Relaxed structures from a DFT study of GaEt3 adsorbed on Si0.5Ge0.5(100)-(2×1), with one H on each dimer atom

They can include metastable forms and reference structures, such as a clean host or a free molecule. Learned potentials proposed many of the starting structures, and made any amorphous part.

A slab (C6GaGe28H39Si28), relaxed in r2SCAN+rVV10 with the first 32 atoms held:
102
Lattice="11.0667 0 0 0 11.0667 0 0 0 32" pbc="T T F"
H 3.598 0.842 5.015
H 9.121 0.841 5.006
H 4.704 1.916 5.021
H 10.257 1.954 5.036
H 0.807 3.582 5.037
H 6.372 3.599 5.017
H 1.93 4.685 5.029
H 7.483 4.721 5.046
H 9.133 6.326 5.044
H 3.584 6.371 5
H 4.724 7.489 5.036
H 10.237 7.505 5.044
H 0.831 9.102 5.049
H 6.342 9.119 5.042
H 1.928 10.234 5.017
H 7.467 10.225 5.018
Ge 2.767 0 5.959
Ge 8.3 0 5.959
Si 0 2.767 5.959
Ge 5.533 2.767 5.959
Ge 2.767 5.533 5.959
Si 8.3 5.533 5.959
Si 0 8.3 5.959
Si 5.533 8.3 5.959
Si 1.383 1.383 7.343
Ge 6.917 1.383 7.343
Si 4.15 4.15 7.343
Ge 9.683 4.15 7.343
Si 1.383 6.917 7.343
Si 6.917 6.917 7.343
Ge 4.15 9.683 7.343
Ge 9.683 9.683 7.343
Si 2.725 2.809 8.676
Si 0.052 5.513 8.704
Ge 5.53 5.534 8.718
Ge 2.753 8.276 8.742
Si 8.26 8.304 8.69
Si 5.549 11.049 8.715
Ge 11.065 0.043 8.759
Ge 8.332 2.74 8.786
Ge 4.119 1.389 9.986
Ge 9.671 6.903 9.989
Si 1.37 4.132 10.139
Si 6.927 4.161 10.055
Si 1.396 9.699 10.056
Si 9.718 1.399 10.226
Ge 4.158 6.914 10.222
Ge 6.907 9.669 10.168
Si 8.274 5.544 11.343
Si 2.767 11.059 11.35
Ge 5.531 2.782 11.372
Ge 11.059 8.323 11.375
Si 0.042 2.762 11.576
Ge 2.732 5.488 11.633
Si 5.533 8.305 11.63
Ge 8.344 11.063 11.633
Si 1.463 1.288 12.821
Ge 9.62 4.226 12.832
Si 6.983 6.839 12.826
Si 4.081 9.774 12.824
Ge 6.834 1.442 12.929
Si 9.785 9.619 12.913
Ge 4.226 4.073 12.973
Ge 1.305 6.996 12.954
Si 5.008 0.442 14.098
Ge 3.271 2.152 14.149
Si 6.072 5.088 14.115
Si 10.489 6.067 14.078
Ge 8.776 7.802 14.107
Ge 2.272 8.903 14.137
Si 0.508 10.606 14.081
Ge 7.774 3.329 14.164
H 5.358 0.021 15.487
H 2.393 4.752 15.452
H 5.765 5.532 15.504
H 10.726 5.608 15.492
H 8.359 8.147 15.543
H 0.164 11.026 15.472
H 2.85 2.438 15.593
H 8.188 2.991 15.604
H 2.696 8.596 15.578
H 3.149 6.277 15.878
H 10.759 3.22 16.058
C 2.614 5.419 16.295
H 0.167 8.29 16.439
H 4.389 4.259 16.874
H 1.027 2.766 17.101
C 11.058 3.114 17.107
Ga 0.873 5.936 17.095
C 3.487 4.69 17.321
C 0.309 7.806 17.415
H 10.45 2.309 17.531
H 2.948 3.869 17.803
H 9.268 7.406 17.798
C 10.907 4.428 17.875
H 9.853 4.716 17.941
H 1.14 8.35 17.878
H 3.817 5.365 18.114
C 10.107 7.936 18.256
H 9.799 8.978 18.387
H 0.174 4.295 18.911
H 10.242 7.508 19.252

A slab (C6GaGe28H39Si28), relaxed in r2SCAN+rVV10 with the first 32 atoms held:
102
Lattice="11.0667 0 0 0 11.0667 0 0 0 32" pbc="T T F"
H 3.598 0.842 5.015
H 9.121 0.841 5.006
H 4.704 1.916 5.021
H 10.257 1.954 5.036
H 0.807 3.582 5.037
H 6.372 3.599 5.017
H 1.93 4.685 5.029
H 7.483 4.721 5.046
H 9.133 6.326 5.044
H 3.584 6.371 5
H 4.724 7.489 5.036
H 10.237 7.505 5.044
H 0.831 9.102 5.049
H 6.342 9.119 5.042
H 1.928 10.234 5.017
H 7.467 10.225 5.018
Ge 2.767 0 5.959
Ge 8.3 0 5.959
Si 0 2.767 5.959
Ge 5.533 2.767 5.959
Ge 2.767 5.533 5.959
Si 8.3 5.533 5.959
Si 0 8.3 5.959
Si 5.533 8.3 5.959
Si 1.383 1.383 7.343
Ge 6.917 1.383 7.343
Si 4.15 4.15 7.343
Ge 9.683 4.15 7.343
Si 1.383 6.917 7.343
Si 6.917 6.917 7.343
Ge 4.15 9.683 7.343
Ge 9.683 9.683 7.343
Si 2.724 2.808 8.672
Si 0.051 5.513 8.703
Ge 5.533 5.533 8.722
Ge 2.753 8.278 8.742
Si 8.259 8.303 8.687
Si 5.55 11.047 8.714
Ge 11.063 0.046 8.761
Ge 8.332 2.741 8.788
Ge 4.12 1.389 9.981
Ge 9.664 6.899 9.986
Si 1.368 4.128 10.135
Si 6.932 4.164 10.062
Si 1.394 9.701 10.057
Si 9.715 1.399 10.231
Ge 4.16 6.918 10.223
Ge 6.909 9.666 10.167
Si 2.769 11.064 11.347
Ge 5.533 2.777 11.368
Si 8.278 5.545 11.358
Ge 11.049 8.323 11.365
Si 0.036 2.767 11.581
Ge 2.732 5.486 11.62
Si 5.543 8.302 11.635
Ge 8.339 11.059 11.636
Si 1.462 1.292 12.819
Si 6.989 6.838 12.848
Si 4.097 9.786 12.816
Ge 6.827 1.437 12.933
Ge 9.632 4.241 12.851
Ge 1.273 6.968 12.929
Si 9.774 9.606 12.914
Ge 4.226 4.075 12.96
Si 4.994 0.456 14.115
Si 6.072 5.073 14.115
Si 10.506 6.053 14.147
Ge 8.788 7.788 14.132
Ge 2.258 8.889 14.059
Si 0.5 10.602 14.066
Ge 3.258 2.175 14.152
Ge 7.781 3.32 14.157
H 5.341 0.032 15.502
H 5.75 5.478 15.511
H 10.831 5.649 15.543
H 2.731 8.588 15.512
H 0.172 11.004 15.464
H 2.83 2.502 15.588
H 8.191 2.979 15.599
H 2.318 5.506 15.625
H 8.359 8.16 15.559
H 5.219 8.385 16.01
H 0.087 8.278 16.568
H 3.701 5.354 16.689
C 2.644 5.635 16.666
C 5.311 8.23 17.092
H 5.59 7.183 17.235
Ga 2.435 7.532 17.215
H 1.917 3.664 17.313
H 6.156 8.839 17.429
C 0.61 8.241 17.533
C 1.828 4.721 17.586
H 0.765 4.97 17.564
H 1.157 10.351 17.625
H 3.789 9.639 17.736
C 4.015 8.571 17.824
H 0.047 7.515 18.13
C 0.591 9.615 18.202
H 10.643 10.009 18.321
H 2.153 4.806 18.627
H 4.132 8.383 18.899
H 1.045 9.58 19.195

A slab (C6GaGe28H39Si28), relaxed in r2SCAN+rVV10 with the first 32 atoms held:
102
Lattice="11.0667 0 0 0 11.0667 0 0 0 32" pbc="T T F"
H 3.598 0.842 5.015
H 9.121 0.841 5.006
H 4.704 1.916 5.021
H 10.257 1.954 5.036
H 0.807 3.582 5.037
H 6.372 3.599 5.017
H 1.93 4.685 5.029
H 7.483 4.721 5.046
H 9.133 6.326 5.044
H 3.584 6.371 5
H 4.724 7.489 5.036
H 10.237 7.505 5.044
H 0.831 9.102 5.049
H 6.342 9.119 5.042
H 1.928 10.234 5.017
H 7.467 10.225 5.018
Ge 2.767 0 5.959
Ge 8.3 0 5.959
Si 0 2.767 5.959
Ge 5.533 2.767 5.959
Ge 2.767 5.533 5.959
Si 8.3 5.533 5.959
Si 0 8.3 5.959
Si 5.533 8.3 5.959
Si 1.383 1.383 7.343
Ge 6.917 1.383 7.343
Si 4.15 4.15 7.343
Ge 9.683 4.15 7.343
Si 1.383 6.917 7.343
Si 6.917 6.917 7.343
Ge 4.15 9.683 7.343
Ge 9.683 9.683 7.343
Si 2.726 2.806 8.673
Si 0.051 5.513 8.703
Ge 5.533 5.533 8.721
Ge 2.753 8.277 8.743
Si 8.258 8.305 8.687
Si 5.55 11.047 8.715
Ge 11.063 0.045 8.76
Ge 8.331 2.74 8.787
Ge 4.117 1.383 9.985
Ge 9.667 6.905 9.982
Si 1.373 4.128 10.133
Si 6.932 4.161 10.062
Si 1.393 9.701 10.055
Si 9.713 1.396 10.23
Ge 4.163 6.917 10.223
Ge 6.907 9.665 10.17
Si 8.28 5.549 11.348
Ge 5.53 2.775 11.37
Ge 11.049 8.329 11.367
Si 2.767 11.055 11.352
Si 0.044 2.76 11.571
Ge 2.731 5.49 11.621
Si 5.537 8.305 11.641
Ge 8.343 11.052 11.641
Si 1.458 1.284 12.819
Ge 9.652 4.249 12.827
Si 6.994 6.839 12.842
Si 4.079 9.774 12.832
Ge 6.817 1.419 12.933
Ge 1.286 6.989 12.925
Si 9.78 9.607 12.927
Ge 4.223 4.071 12.962
Si 4.981 0.448 14.12
Ge 7.782 3.332 14.097
Si 6.068 5.083 14.115
Si 10.526 6.053 14.134
Ge 8.796 7.778 14.131
Ge 2.266 8.877 14.123
Si 0.512 10.594 14.078
Ge 3.248 2.171 14.156
H 5.329 0.01 15.5
H 8.283 2.977 15.531
H 5.757 5.488 15.516
H 10.87 5.645 15.525
H 0.184 11.014 15.472
H 2.803 2.508 15.586
H 8.361 8.131 15.559
H 2.67 8.534 15.566
H 8.352 0.322 15.68
H 5.455 2.779 16.158
C 8.352 0.079 16.749
H 9.007 10.278 16.876
H 7.338 10.826 17
H 8.188 5.338 17.097
C 5.677 2.693 17.231
H 9.825 1.553 17.353
H 10.464 4.197 17.41
H 5.369 1.677 17.503
Ga 7.64 2.878 17.465
C 8.796 1.27 17.595
H 5.156 4.748 17.744
H 3.79 3.637 17.828
C 8.394 4.65 17.927
C 4.866 3.729 18.009
C 9.889 4.617 18.24
H 10.298 5.611 18.446
H 8.811 0.987 18.656
H 7.832 5.055 18.777
H 5.019 3.628 19.087
H 10.1 3.993 19.112

A slab (C6GaGe28H39Si28), relaxed in r2SCAN+rVV10 with the first 32 atoms held:
102
Lattice="11.0667 0 0 0 11.0667 0 0 0 32" pbc="T T F"
H 3.598 0.842 5.015
H 9.121 0.841 5.006
H 4.704 1.916 5.021
H 10.257 1.954 5.036
H 0.807 3.582 5.037
H 6.372 3.599 5.017
H 1.93 4.685 5.029
H 7.483 4.721 5.046
H 9.133 6.326 5.044
H 3.584 6.371 5
H 4.724 7.489 5.036
H 10.237 7.505 5.044
H 0.831 9.102 5.049
H 6.342 9.119 5.042
H 1.928 10.234 5.017
H 7.467 10.225 5.018
Ge 2.767 0 5.959
Ge 8.3 0 5.959
Si 0 2.767 5.959
Ge 5.533 2.767 5.959
Ge 2.767 5.533 5.959
Si 8.3 5.533 5.959
Si 0 8.3 5.959
Si 5.533 8.3 5.959
Si 1.383 1.383 7.343
Ge 6.917 1.383 7.343
Si 4.15 4.15 7.343
Ge 9.683 4.15 7.343
Si 1.383 6.917 7.343
Si 6.917 6.917 7.343
Ge 4.15 9.683 7.343
Ge 9.683 9.683 7.343
Si 2.725 2.805 8.674
Si 0.05 5.512 8.702
Ge 5.534 5.534 8.722
Ge 2.755 8.278 8.742
Si 8.256 8.303 8.687
Si 5.55 11.045 8.715
Ge 11.065 0.046 8.761
Ge 8.332 2.742 8.788
Ge 4.12 1.384 9.985
Ge 9.66 6.897 9.982
Si 1.369 4.127 10.132
Si 6.934 4.165 10.064
Si 1.399 9.703 10.057
Si 9.715 1.4 10.23
Ge 4.165 6.922 10.224
Ge 6.905 9.663 10.17
Ge 5.533 2.777 11.365
Si 8.28 5.546 11.363
Ge 11.046 8.326 11.352
Si 2.773 11.058 11.36
Si 0.038 2.768 11.578
Ge 2.735 5.487 11.612
Si 5.542 8.302 11.65
Ge 8.337 11.058 11.632
Si 1.462 1.295 12.82
Si 4.097 9.784 12.846
Ge 6.827 1.435 12.927
Ge 9.637 4.239 12.853
Si 6.993 6.837 12.86
Ge 1.272 6.972 12.908
Si 9.775 9.607 12.905
Ge 4.228 4.077 12.953
Si 4.994 0.472 14.122
Si 6.078 5.06 14.114
Si 10.521 6.053 14.142
Ge 8.802 7.789 14.129
Ge 2.24 8.885 14.063
Si 0.495 10.607 14.061
Ge 3.253 2.186 14.154
Ge 7.786 3.312 14.152
H 5.349 0.079 15.514
H 5.752 5.436 15.516
H 10.871 5.659 15.537
H 2.587 8.503 15.529
H 0.169 11.004 15.462
H 2.824 2.525 15.589
H 8.191 2.97 15.595
H 8.393 8.178 15.555
H 2.606 5.932 15.732
H 5.446 7.767 15.683
H 5.982 9.177 16.573
C 5.462 8.222 16.682
C 2.78 5.688 16.786
H 3.813 5.342 16.861
H 2.994 10.953 16.929
H 2.136 4.835 17.024
H 7.231 7.081 17.316
Ga 3.592 8.507 17.279
H 0.788 9.847 17.603
C 2.517 6.888 17.696
H 1.456 7.161 17.672
C 6.217 7.315 17.659
H 5.704 6.362 17.81
C 2.913 10.292 17.801
C 1.481 10.277 18.332
H 3.597 10.718 18.544
H 1.113 0.212 18.574
H 6.315 7.782 18.643
H 2.727 6.617 18.738
H 1.398 9.671 19.238
